Relaxed point defects in MgTe (F-43m)

Each is one defect in a periodic cell, named by the atoms that it adds and removes. Nearby atoms may have rearranged, and its site needn't be the most stable one. Unless it was free, the lattice is the bulk crystal's, which may come from another functional.

Fe in place of one Mg atom (FeMg26Te27, atomic moments summing to 3.6 μB), relaxed in r2SCAN+rVV10:
54
Lattice="9.662 0 -9.662 0 9.662 -9.662 9.662 9.662 0" pbc="T T T"
Te 11.221 11.209 -17.78
Te 17.767 17.763 -17.788
Te 14.49 14.506 -17.711
Mg 6.476 9.669 -16.125
Mg 12.868 9.676 -16.112
Mg 16.101 12.899 -16.101
Te 11.286 8.045 -14.494
Te 8.075 11.272 -14.491
Te 14.491 11.29 -14.495
Te 11.273 14.507 -14.493
Te 17.712 14.511 -14.492
Te 14.494 17.746 -14.489
Mg 9.651 3.218 -12.866
Mg 6.438 6.464 -12.882
Mg 9.68 9.653 -12.88
Mg 16.11 9.675 -12.878
Mg 6.441 12.859 -12.882
Mg 12.886 12.9 -12.882
Te 11.272 4.836 -11.274
Te 14.503 8.045 -11.284
Te 8.056 8.063 -11.264
Te 4.827 11.271 -11.253
Te 11.286 11.274 -11.276
Te 8.054 14.473 -11.274
Te 14.492 14.512 -11.271
Te 17.757 11.213 -11.214
Te 11.22 17.763 -11.198
Mg 6.456 3.223 -9.671
Mg 12.864 3.219 -9.651
Mg 9.664 6.443 -9.66
Mg 12.891 9.652 -9.674
Mg 9.662 12.865 -9.662
Mg 6.458 16.104 -9.673
Mg 3.204 6.447 -9.644
Mg 6.437 9.654 -9.646
Te 11.273 8.06 -8.053
Te 14.502 11.268 -8.066
Te 8.053 4.837 -8.048
Te 4.824 8.047 -8.036
Te 8.043 11.274 -8.042
Te 11.27 14.474 -8.048
Mg 9.675 3.214 -6.461
Mg 0.013 6.455 -6.46
Mg 6.433 6.429 -6.433
Mg 12.889 6.462 -6.435
Mg 9.648 9.652 -6.44
Mg 12.884 12.857 -6.442
Te 4.832 4.807 -4.831
Te 8.039 8.046 -4.826
Te 11.252 11.271 -4.828
Mg 3.191 0.011 -3.191
Mg 3.233 6.428 -3.225
Mg 9.652 6.453 -3.2
Fe 9.654 9.66 -0.008

Fe in place of one Mg atom (FeMg26Te27, charge +2, atomic moments summing to 3.7 μB), relaxed in r2SCAN+rVV10:
54
Lattice="9.662 0 -9.662 0 9.662 -9.662 9.662 9.662 0" pbc="T T T"
Te 11.179 11.173 -17.807
Te 17.8 17.795 -17.798
Te 14.495 14.501 -17.711
Te 11.279 8.053 -14.48
Te 8.068 11.258 -14.479
Te 14.493 11.293 -14.492
Te 11.277 14.501 -14.491
Te 17.711 14.502 -14.492
Te 14.494 17.72 -14.492
Mg 6.444 6.461 -12.877
Mg 9.671 9.66 -12.856
Mg 6.443 12.882 -12.881
Mg 12.877 12.897 -12.872
Te 11.27 4.82 -11.27
Te 8.056 8.041 -11.266
Te 14.484 8.05 -11.279
Te 4.843 11.258 -11.256
Te 11.274 11.278 -11.27
Te 8.053 14.484 -11.272
Te 14.493 14.501 -11.271
Te 17.804 11.174 -11.18
Te 11.187 17.795 -11.185
Mg 9.662 6.445 -9.662
Mg 6.465 9.66 -9.652
Mg 12.859 9.657 -9.671
Mg 9.661 12.883 -9.661
Fe 9.661 19.318 -9.662
Mg 6.426 3.233 -9.63
Mg 3.229 6.445 -9.617
Te 8.055 4.821 -8.052
Te 11.27 8.038 -8.056
Te 14.481 11.254 -8.065
Te 11.27 14.483 -8.051
Te 4.84 8.054 -8.042
Te 8.052 11.277 -8.05
Mg 9.653 9.656 -6.466
Mg 6.435 0.053 -6.43
Mg 9.636 3.236 -6.422
Mg 0.042 6.445 -6.429
Mg 6.433 6.43 -6.435
Mg 12.881 6.46 -6.444
Mg 3.233 9.647 -6.425
Mg 6.45 12.897 -6.448
Mg 12.881 12.879 -6.443
Te 4.831 4.806 -4.831
Te 8.045 8.05 -4.841
Te 11.257 11.255 -4.845
Mg 3.229 0.053 -3.229
Mg 0.029 3.233 -3.238
Mg 3.228 6.429 -3.227
Mg 9.623 6.444 -3.23
Mg 6.428 9.643 -3.235
Mg 3.237 3.236 -0.027
Mg 6.433 6.444 -0.04

Fe in place of one Mg atom (FeMg26Te27, charge +4, atomic moments summing to 3.6 μB), relaxed in r2SCAN+rVV10:
54
Lattice="9.662 0 -9.662 0 9.662 -9.662 9.662 9.662 0" pbc="T T T"
Fe 9.666 9.667 -19.32
Te 11.172 11.147 -17.809
Te 17.817 17.835 -17.813
Te 14.514 14.49 -17.722
Mg 12.885 16.093 -16.106
Te 11.271 8.067 -14.47
Te 8.05 11.261 -14.467
Te 14.499 11.297 -14.489
Te 11.276 14.488 -14.473
Te 17.723 14.486 -14.507
Te 14.495 17.677 -14.491
Mg 12.874 6.439 -12.87
Mg 12.868 12.896 -12.857
Mg 16.108 16.09 -12.878
Mg 9.646 9.669 -12.844
Te 11.256 4.806 -11.258
Te 8.043 8.015 -11.274
Te 14.48 8.056 -11.276
Te 4.842 11.258 -11.27
Te 11.264 11.256 -11.259
Te 8.058 14.498 -11.268
Te 14.483 14.486 -11.258
Te 17.815 11.134 -11.177
Te 11.165 17.835 -11.177
Mg 9.657 6.454 -9.66
Mg 6.466 9.667 -9.674
Mg 12.854 9.662 -9.655
Mg 9.659 12.901 -9.667
Mg 6.415 3.231 -9.61
Mg 3.238 6.456 -9.611
Te 8.065 4.804 -8.057
Te 14.477 11.247 -8.056
Te 8.061 11.255 -8.066
Te 11.262 14.498 -8.061
Te 11.28 8.009 -8.049
Te 4.837 8.067 -8.049
Mg 6.438 6.436 -6.45
Mg 9.671 9.663 -6.479
Mg 6.463 12.898 -6.463
Mg 6.407 0.056 -6.395
Mg 3.224 3.241 -6.446
Mg 9.623 3.24 -6.394
Mg 0.057 6.454 -6.414
Mg 3.249 9.65 -6.4
Te 8.05 8.052 -4.858
Te 11.269 11.25 -4.857
Te 4.818 4.834 -4.834
Mg 3.261 0.055 -3.261
Mg 0.053 3.234 -3.257
Mg 6.416 9.635 -3.256
Mg 6.431 3.252 -3.217
Mg 9.613 6.454 -3.245
Mg 3.254 3.24 -0.037
Mg 6.43 6.459 -0.048

Fe in place of one Mg atom (FeMg26Te27, charge -2, atomic moments summing to 2.7 μB), relaxed in r2SCAN+rVV10:
54
Lattice="9.662 0 -9.662 0 9.662 -9.662 9.662 9.662 0" pbc="T T T"
Mg 12.838 12.854 -19.282
Mg 16.167 16.151 -19.283
Te 11.209 11.207 -17.78
Te 17.8 17.794 -17.788
Te 14.504 14.496 -17.723
Mg 12.83 9.693 -16.138
Mg 9.701 12.841 -16.138
Mg 16.107 12.889 -16.081
Mg 12.885 16.095 -16.106
Mg 19.275 16.147 -16.144
Mg 16.16 19.274 -16.14
Te 11.273 8.046 -14.501
Te 8.049 11.275 -14.499
Te 14.49 11.256 -14.492
Te 11.263 14.503 -14.5
Te 17.722 14.504 -14.484
Te 14.491 17.722 -14.489
Mg 6.445 6.436 -12.879
Mg 12.875 6.446 -12.875
Mg 9.657 9.66 -12.896
Mg 6.455 12.874 -12.875
Mg 12.885 12.893 -12.9
Mg 16.16 9.695 -12.847
Mg 19.267 12.834 -12.846
Mg 9.692 16.146 -12.843
Mg 12.83 19.28 -12.842
Te 11.272 4.817 -11.285
Te 8.05 8.059 -11.261
Te 14.506 8.05 -11.271
Te 4.814 11.275 -11.272
Te 11.274 11.281 -11.279
Te 8.048 14.507 -11.274
Te 14.489 14.494 -11.256
Te 17.781 11.193 -11.201
Te 11.192 17.782 -11.2
Fe 9.671 0.018 -9.66
Mg 9.656 6.413 -9.665
Mg 6.436 9.669 -9.655
Mg 12.893 9.667 -9.667
Mg 16.159 12.844 -9.705
Mg 9.656 12.899 -9.663
Mg 12.831 16.147 -9.699
Te 11.27 8.054 -8.062
Te 8.049 4.82 -8.042
Te 4.821 8.049 -8.046
Te 8.05 11.285 -8.045
Te 14.51 11.273 -8.047
Te 11.274 14.504 -8.048
Mg 6.456 6.442 -6.441
Mg 9.654 9.664 -6.429
Mg 12.877 12.874 -6.447
Te 4.831 4.828 -4.826
Te 8.051 8.051 -4.823
Te 11.274 11.275 -4.826

Fe in place of one Mg atom (FeMg26Te27, charge -4, atomic moments summing to 2.7 μB), relaxed in r2SCAN+rVV10:
54
Lattice="9.662 0 -9.662 0 9.662 -9.662 9.662 9.662 0" pbc="T T T"
Mg 16.118 16.142 -19.273
Te 11.196 11.217 -17.769
Te 17.805 17.779 -17.795
Te 14.481 14.5 -17.713
Mg 16.126 19.247 -16.171
Mg 12.851 9.726 -16.14
Mg 9.693 12.84 -16.117
Mg 19.266 16.132 -16.121
Te 11.295 8.041 -14.502
Te 8.039 11.254 -14.502
Te 14.495 11.274 -14.49
Te 11.294 14.498 -14.495
Te 17.694 14.495 -14.489
Te 14.488 17.74 -14.48
Mg 6.433 6.473 -12.868
Mg 9.681 9.65 -12.892
Mg 19.279 12.836 -12.856
Mg 12.89 12.856 -12.862
Mg 9.705 16.122 -12.852
Mg 12.882 6.42 -12.846
Mg 16.149 9.731 -12.845
Mg 12.843 19.273 -12.82
Te 11.268 4.804 -11.254
Te 8.062 8.069 -11.266
Te 14.524 8.058 -11.295
Te 4.835 11.287 -11.294
Te 8.047 14.522 -11.276
Te 14.506 14.496 -11.278
Te 17.799 11.205 -11.201
Te 11.271 11.267 -11.239
Te 11.188 17.777 -11.192
Fe 9.678 0.024 -9.656
Mg 9.655 6.434 -9.661
Mg 6.396 9.646 -9.659
Mg 16.124 12.822 -9.712
Mg 9.666 12.93 -9.666
Mg 12.864 16.125 -9.722
Mg 12.932 9.628 -9.648
Mg 3.208 12.816 -9.619
Te 8.056 4.801 -8.067
Te 8.058 11.276 -8.083
Te 4.796 8.049 -8.036
Te 11.249 8.067 -8.043
Te 14.493 11.288 -8.031
Te 11.267 14.529 -8.041
Mg 3.225 3.255 -6.451
Mg 6.449 6.421 -6.48
Mg 12.904 6.478 -6.456
Mg 6.432 12.857 -6.466
Mg 9.631 9.666 -6.42
Te 4.834 4.852 -4.828
Te 8.033 8.04 -4.822
Te 11.287 11.28 -4.831
Mg 6.452 3.244 -3.226

Fe in place of one Mg atom (FeMg26Te27, charge -3, atomic moments summing to 2.6 μB), relaxed in r2SCAN+rVV10:
54
Lattice="9.662 0 -9.662 0 9.662 -9.662 9.662 9.662 0" pbc="T T T"
Fe 9.68 9.688 -19.302
Mg 12.857 12.842 -19.28
Mg 16.153 16.136 -19.279
Te 11.204 11.208 -17.777
Te 17.804 17.797 -17.796
Te 14.489 14.513 -17.701
Mg 12.846 9.718 -16.127
Mg 9.711 12.842 -16.118
Mg 19.276 16.152 -16.123
Mg 16.168 19.274 -16.136
Te 11.294 8.047 -14.479
Te 8.052 11.284 -14.476
Te 14.508 11.281 -14.498
Te 11.298 14.501 -14.486
Te 17.709 14.515 -14.475
Te 14.499 17.724 -14.492
Mg 6.444 6.476 -12.863
Mg 9.677 9.663 -12.885
Mg 12.901 12.873 -12.869
Mg 12.885 6.429 -12.846
Mg 16.155 9.738 -12.822
Mg 19.283 12.836 -12.845
Mg 9.715 16.137 -12.84
Mg 12.842 19.266 -12.822
Te 11.272 4.819 -11.263
Te 14.514 8.057 -11.27
Te 4.836 11.287 -11.279
Te 11.27 11.291 -11.257
Te 8.059 14.513 -11.271
Te 14.505 14.509 -11.267
Te 8.07 8.066 -11.249
Te 17.821 11.197 -11.181
Te 11.176 17.8 -11.184
Mg 9.667 6.424 -9.652
Mg 6.419 9.661 -9.655
Mg 12.911 9.673 -9.67
Mg 16.138 12.821 -9.716
Mg 9.669 12.93 -9.656
Mg 12.85 16.154 -9.719
Te 8.054 4.809 -8.051
Te 11.267 8.072 -8.054
Te 8.059 11.286 -8.059
Te 4.825 8.052 -8.031
Te 14.502 11.279 -8.028
Te 11.285 14.519 -8.035
Mg 6.477 6.445 -6.453
Mg 3.23 3.244 -6.435
Mg 12.881 6.464 -6.438
Mg 9.655 9.67 -6.414
Mg 6.453 12.894 -6.442
Te 4.846 4.854 -4.829
Te 8.053 8.06 -4.81
Te 11.293 11.282 -4.824
Mg 6.452 3.251 -3.206

Fe in place of one Mg atom (FeMg26Te27, charge -1, atomic moments summing to 2.8 μB), relaxed in r2SCAN+rVV10:
54
Lattice="9.662 0 -9.662 0 9.662 -9.662 9.662 9.662 0" pbc="T T T"
Mg 12.84 12.847 -19.288
Mg 16.143 16.135 -19.291
Te 11.197 11.202 -17.785
Te 17.783 17.773 -17.782
Te 14.487 14.498 -17.721
Mg 12.844 9.703 -16.141
Mg 9.697 12.848 -16.144
Mg 16.095 12.902 -16.094
Mg 12.892 16.107 -16.094
Mg 19.293 16.137 -16.141
Mg 16.148 19.288 -16.144
Te 11.278 8.049 -14.501
Te 8.055 11.274 -14.502
Te 14.493 11.276 -14.493
Te 11.267 14.498 -14.498
Te 17.719 14.501 -14.487
Te 14.493 17.731 -14.49
Mg 9.67 9.664 -12.897
Mg 6.446 12.869 -12.878
Mg 12.892 12.901 -12.889
Mg 16.096 16.108 -12.887
Mg 16.14 9.702 -12.846
Mg 19.289 12.848 -12.843
Mg 9.693 16.135 -12.844
Mg 12.838 19.288 -12.838
Te 11.274 4.831 -11.275
Te 14.504 8.049 -11.276
Te 8.053 8.063 -11.271
Te 4.82 11.274 -11.27
Te 11.283 11.276 -11.275
Te 8.05 14.49 -11.274
Te 14.499 14.499 -11.262
Te 17.784 11.205 -11.203
Te 11.202 17.772 -11.203
Mg 9.663 6.435 -9.661
Mg 6.424 9.664 -9.656
Mg 12.903 9.662 -9.664
Mg 16.145 12.847 -9.696
Mg 9.663 12.888 -9.66
Mg 12.842 16.136 -9.692
Fe 9.659 19.313 -9.664
Te 14.504 11.274 -8.05
Te 8.05 4.831 -8.049
Te 4.821 8.049 -8.047
Te 11.274 8.06 -8.05
Te 8.046 11.277 -8.045
Te 11.276 14.49 -8.046
Mg 6.44 6.443 -6.44
Mg 9.657 9.663 -6.424
Mg 12.881 12.871 -6.442
Te 4.833 4.821 -4.828
Te 8.047 8.049 -4.822
Te 11.271 11.274 -4.821
Mg 3.224 6.443 -3.22

Fe in place of one Mg atom (FeMg26Te27, charge +1, atomic moments summing to 4.3 μB), relaxed in r2SCAN+rVV10:
54
Lattice="9.662 0 -9.662 0 9.662 -9.662 9.662 9.662 0" pbc="T T T"
Te 11.184 11.186 -17.801
Te 17.804 17.793 -17.798
Te 14.491 14.508 -17.707
Te 11.28 8.05 -14.482
Te 8.078 11.265 -14.48
Te 14.493 11.295 -14.493
Te 11.285 14.508 -14.493
Te 17.703 14.509 -14.49
Te 14.494 17.741 -14.491
Mg 6.443 6.471 -12.876
Mg 9.677 9.654 -12.86
Mg 6.439 12.865 -12.882
Mg 12.881 12.892 -12.872
Te 11.264 4.839 -11.267
Te 14.493 8.048 -11.281
Te 8.052 8.061 -11.264
Te 4.832 11.266 -11.251
Te 11.287 11.273 -11.274
Te 8.058 14.472 -11.268
Te 14.497 14.509 -11.273
Te 17.8 11.186 -11.187
Te 11.184 17.794 -11.185
Fe 9.662 0.004 -9.662
Mg 9.662 6.46 -9.661
Mg 12.876 9.65 -9.673
Mg 9.662 12.849 -9.662
Mg 6.436 3.237 -9.632
Mg 3.222 6.431 -9.618
Mg 6.448 9.653 -9.649
Te 8.061 4.839 -8.055
Te 11.272 8.059 -8.056
Te 14.492 11.263 -8.07
Te 11.265 14.471 -8.055
Te 4.83 8.05 -8.042
Te 8.039 11.273 -8.047
Mg 9.646 9.652 -6.462
Mg 6.449 0.048 -6.439
Mg 9.638 3.239 -6.426
Mg 0.044 6.431 -6.431
Mg 6.429 6.42 -6.435
Mg 12.883 6.471 -6.444
Mg 3.231 9.639 -6.423
Mg 6.446 12.892 -6.448
Mg 12.884 12.863 -6.442
Te 4.83 4.804 -4.832
Te 8.044 8.047 -4.84
Te 11.247 11.263 -4.842
Mg 3.215 0.049 -3.22
Mg 0.026 3.239 -3.234
Mg 3.233 6.42 -3.227
Mg 9.621 6.431 -3.229
Mg 6.43 9.637 -3.239
Mg 3.228 3.24 -0.026
Mg 6.44 6.43 -0.04

Fe in place of one Mg atom (FeMg26Te27, charge +3, atomic moments summing to 4.2 μB), relaxed in r2SCAN+rVV10:
54
Lattice="9.662 0 -9.662 0 9.662 -9.662 9.662 9.662 0" pbc="T T T"
Te 11.176 11.178 -17.808
Te 17.81 17.797 -17.806
Te 14.5 14.492 -17.721
Mg 12.887 9.663 -16.092
Mg 12.888 16.111 -16.098
Te 11.277 8.055 -14.482
Te 8.06 11.254 -14.478
Te 14.494 11.286 -14.491
Te 11.274 14.491 -14.481
Te 17.718 14.493 -14.499
Te 14.495 17.706 -14.491
Mg 6.439 6.448 -12.882
Mg 9.66 9.667 -12.857
Mg 12.877 12.903 -12.865
Te 11.272 4.819 -11.276
Te 8.051 8.023 -11.269
Te 14.489 8.051 -11.28
Te 4.839 11.253 -11.268
Te 11.27 11.261 -11.261
Te 8.049 14.482 -11.276
Te 14.49 14.492 -11.257
Te 17.807 11.179 -11.179
Te 11.178 17.797 -11.177
Mg 9.661 6.442 -9.662
Mg 6.457 9.666 -9.666
Mg 12.867 9.662 -9.659
Mg 9.661 12.904 -9.663
Mg 6.429 3.232 -9.624
Mg 3.225 6.453 -9.619
Te 11.274 8.019 -8.053
Te 14.484 11.247 -8.056
Te 8.054 11.261 -8.061
Te 8.054 4.819 -8.045
Te 4.835 8.057 -8.043
Te 11.273 14.48 -8.048
Mg 9.662 9.664 -6.467
Mg 6.452 12.904 -6.451
Mg 6.434 0.044 -6.425
Mg 3.222 3.222 -6.441
Mg 9.635 3.237 -6.418
Mg 6.435 6.444 -6.439
Mg 0.04 6.452 -6.432
Te 4.827 4.814 -4.834
Te 8.047 8.051 -4.84
Te 11.264 11.248 -4.846
Mg 3.23 0.044 -3.233
Mg 0.032 3.233 -3.24
Mg 6.435 3.229 -3.224
Mg 3.225 6.444 -3.225
Mg 9.625 6.452 -3.228
Mg 6.437 9.66 -3.23
Fe -0.001 0.001 0
Mg 3.235 3.236 -0.032
Mg 6.438 6.453 -0.037

Sb in place of one Te atom (Mg27SbTe26, charge +1, atomic moments summing to 0.9 μB), relaxed in r2SCAN+rVV10:
54
Lattice="9.662 0 -9.662 0 9.662 -9.662 9.662 9.662 0" pbc="T T T"
Sb 11.234 11.103 -17.759
Te 14.504 14.496 -17.668
Te 17.713 17.719 -17.74
Mg 13.025 9.707 -15.949
Te 11.285 8.077 -14.506
Te 8.057 11.22 -14.494
Te 11.326 14.496 -14.479
Te 17.734 14.561 -14.496
Te 14.499 17.734 -14.495
Te 14.574 11.342 -14.413
Mg 6.445 6.476 -12.878
Mg 9.648 16.074 -12.885
Mg 9.691 9.652 -12.847
Mg 12.915 12.905 -12.821
Te 17.638 11.319 -11.356
Te 11.24 4.816 -11.267
Te 14.481 8.019 -11.273
Te 8.061 8.06 -11.255
Te 4.827 11.22 -11.272
Te 11.29 11.278 -11.266
Te 8.049 14.461 -11.274
Te 11.258 17.704 -11.29
Te 14.501 14.554 -11.248
Mg 12.893 9.658 -9.669
Mg 9.669 12.867 -9.654
Mg 16.072 12.886 -9.68
Mg 6.445 16.082 -9.676
Mg 3.195 6.457 -9.642
Mg 9.673 6.467 -9.647
Mg 6.468 9.656 -9.629
Te 8.068 4.805 -8.076
Te 14.491 11.276 -8.064
Te 11.272 14.488 -8.053
Te 4.811 8.078 -8.035
Te 11.275 8.07 -8.048
Te 8.054 11.28 -8.035
Mg 0.022 6.462 -6.471
Mg 16.085 9.652 -6.479
Mg 12.872 12.864 -6.452
Mg 6.428 6.419 -6.444
Mg 12.884 6.484 -6.441
Mg 9.651 9.658 -6.433
Mg 6.498 12.908 -6.413
Mg 9.582 3.326 -6.299
Te 4.823 4.809 -4.839
Te 8.052 8.014 -4.847
Te 11.258 11.275 -4.835
Mg 9.642 12.892 -3.264
Mg 6.436 3.22 -3.228
Mg 3.219 6.424 -3.234
Mg 6.438 9.597 -3.228
Mg 12.849 9.65 -3.25
Mg 9.514 9.645 -0.176
Mg 3.359 3.34 -0.106

Sb in place of one Te atom (Mg27SbTe26, charge +3), relaxed in r2SCAN+rVV10:
54
Lattice="9.662 0 -9.662 0 9.662 -9.662 9.662 9.662 0" pbc="T T T"
Mg 16.207 16.238 -19.224
Te 17.849 17.836 -17.665
Te 14.642 14.646 -17.532
Te 11.259 14.285 -14.654
Te 11.368 8.323 -14.642
Te 7.876 11.259 -14.455
Te 14.481 17.732 -14.481
Te 17.858 14.632 -14.445
Te 14.899 11.437 -14.178
Mg 9.69 3.256 -12.86
Mg 6.443 6.466 -12.906
Mg 12.789 6.672 -12.88
Mg 9.688 9.757 -12.907
Mg 12.879 12.837 -12.867
Mg 16.352 9.65 -12.605
Te 11.194 17.365 -11.554
Te 8.036 8.139 -11.352
Te 11.184 5.027 -11.279
Te 11.265 11.282 -11.258
Te 14.554 14.437 -11.343
Te 14.53 8.068 -11.215
Te 7.922 14.415 -11.205
Te 17.995 11.299 -11.05
Te 4.303 11.101 -10.894
Mg 13.307 4.012 -9.975
Mg 12.7 15.784 -9.875
Mg 9.879 19.024 -9.821
Mg 6.476 9.64 -9.689
Mg 16.072 12.801 -9.693
Mg 9.574 6.595 -9.621
Mg 12.85 9.649 -9.648
Mg 9.582 12.776 -9.644
Sb 2.769 10.287 -8.582
Te 4.561 7.997 -8.315
Te 7.779 5.021 -8.122
Te 14.446 11.278 -8.069
Te 11.164 14.429 -8.064
Te 11.234 8.078 -8.011
Te 7.953 11.215 -8.02
Mg 16.013 9.643 -6.509
Mg 12.763 12.8 -6.494
Mg 0.107 6.521 -6.441
Mg 12.813 6.493 -6.393
Mg 9.576 9.615 -6.414
Mg 6.63 12.982 -6.359
Mg 6.226 6.445 -6.299
Mg 9.105 3.561 -6.241
Mg 3.84 9.739 -5.989
Te 4.567 4.83 -4.787
Te 7.944 7.986 -4.817
Te 11.173 11.253 -4.832
Mg 6.421 3.418 -3.361
Mg 9.513 6.159 -3.393
Mg 12.679 9.517 -3.338

Sb in place of one Te atom (Mg64SbTe63, charge -1), relaxed in r2SCAN+rVV10:
128
Lattice="-12.8827 0 12.8827 0 12.8827 12.8827 -12.8827 12.8827 0" pbc="T T T"
Mg -6.43 3.218 3.218
Mg -9.668 6.452 3.22
Mg -12.883 9.697 3.222
Mg -16.069 12.885 3.221
Te -4.835 4.839 4.834
Te -8.049 8.049 4.835
Te -11.256 11.258 4.847
Te -14.514 14.515 4.85
Mg -3.224 3.222 6.444
Mg -12.886 6.442 6.446
Mg -6.441 6.444 6.441
Mg -16.102 9.664 6.44
Mg -9.666 9.664 6.442
Mg -19.323 12.879 6.445
Mg -12.883 12.888 6.406
Mg -9.666 3.216 6.457
Te -8.046 4.837 8.047
Te -14.489 11.279 8.05
Te -11.273 14.495 8.043
Te -11.272 8.053 8.051
Te -4.827 8.056 8.053
Te -8.045 11.269 8.056
Te -17.715 14.494 8.052
Te -14.496 17.722 8.056
Mg -9.664 12.889 9.648
Mg -12.879 3.217 9.7
Mg -6.441 3.219 9.661
Mg -16.1 6.436 9.665
Mg -9.664 6.445 9.66
Mg -19.328 9.662 9.665
Mg -12.886 9.661 9.658
Mg -6.438 9.667 9.665
Mg -22.547 12.882 9.698
Mg -16.108 12.88 9.659
Mg -12.878 16.102 9.65
Mg -16.1 19.326 9.665
Te -11.25 4.849 11.254
Te -14.487 8.049 11.276
Te -8.045 8.058 11.267
Te -17.718 11.277 11.276
Te -11.268 11.276 11.269
Te -4.831 11.27 11.272
Te -20.918 14.512 11.254
Te -14.494 14.499 11.268
Te -8.048 14.489 11.271
Te -17.709 17.719 11.266
Te -11.278 17.717 11.275
Te -14.494 20.933 11.271
Mg -16.067 3.217 12.884
Mg -19.321 6.441 12.88
Mg -12.879 6.406 12.883
Mg -6.437 6.446 12.885
Mg -22.546 9.693 12.885
Mg -16.108 9.658 12.877
Mg -9.664 9.654 12.884
Mg -25.706 12.935 12.942
Mg -19.362 12.884 12.884
Mg -12.885 12.882 12.878
Mg -6.428 12.887 12.886
Mg -22.595 16.052 12.933
Mg -16.117 16.098 12.885
Mg -9.658 16.107 12.878
Mg -12.881 19.335 12.89
Mg -16.1 22.547 12.889
Te -14.51 4.848 14.51
Te -11.271 8.048 14.491
Te -17.714 8.051 14.493
Te -20.92 11.255 14.51
Te -14.493 11.27 14.49
Te -8.047 11.274 14.489
Sb -24.151 14.497 14.494
Te -17.722 14.491 14.49
Te -11.269 14.493 14.493
Te -4.824 14.494 14.495
Te -20.914 17.732 14.47
Te -14.496 17.71 14.489
Te -8.052 17.715 14.499
Te -17.71 20.937 14.493
Te -11.274 20.942 14.496
Te -14.508 24.14 14.478
Mg -22.599 12.934 16.049
Mg -25.716 16.05 16.05
Mg -16.103 6.443 16.098
Mg -19.323 9.661 16.1
Mg -12.88 9.65 16.098
Mg -16.114 12.884 16.097
Mg -9.658 12.879 16.108
Mg -19.361 16.099 16.099
Mg -12.885 16.104 16.107
Mg -22.547 19.287 16.097
Mg -16.106 19.326 16.107
Mg -19.321 22.541 16.107
Te -14.497 8.056 17.717
Te -17.709 11.267 17.718
Te -11.276 11.268 17.713
Te -20.916 14.47 17.729
Te -14.493 14.486 17.714
Te -8.052 14.499 17.716
Te -24.173 17.729 17.728
Te -17.715 17.706 17.707
Te -11.269 17.71 17.717
Te -20.94 20.931 17.706
Te -14.488 20.935 17.711
Te -17.712 24.161 17.71
Mg -16.099 9.665 19.323
Mg -19.32 12.886 19.326
Mg -12.878 12.884 19.335
Mg -22.546 16.099 19.284
Mg -16.106 16.104 19.327
Mg -25.761 19.324 19.322
Mg -19.329 19.317 19.318
Mg -22.541 22.539 19.326
Te -14.494 11.268 20.933
Te -17.708 14.489 20.938
Te -11.272 14.49 20.944
Te -20.94 17.706 20.931
Te -14.488 17.705 20.938
Te -24.156 20.933 20.934
Te -17.716 20.929 20.933
Te -20.941 24.158 20.937
Mg -16.098 12.886 22.549
Mg -19.32 16.104 22.539
Mg -22.542 19.324 22.54
Mg -25.759 22.544 22.546
Te -14.504 14.472 24.143
Te -24.172 24.138 24.141
Te -17.712 17.705 24.16
Te -20.941 20.933 24.16
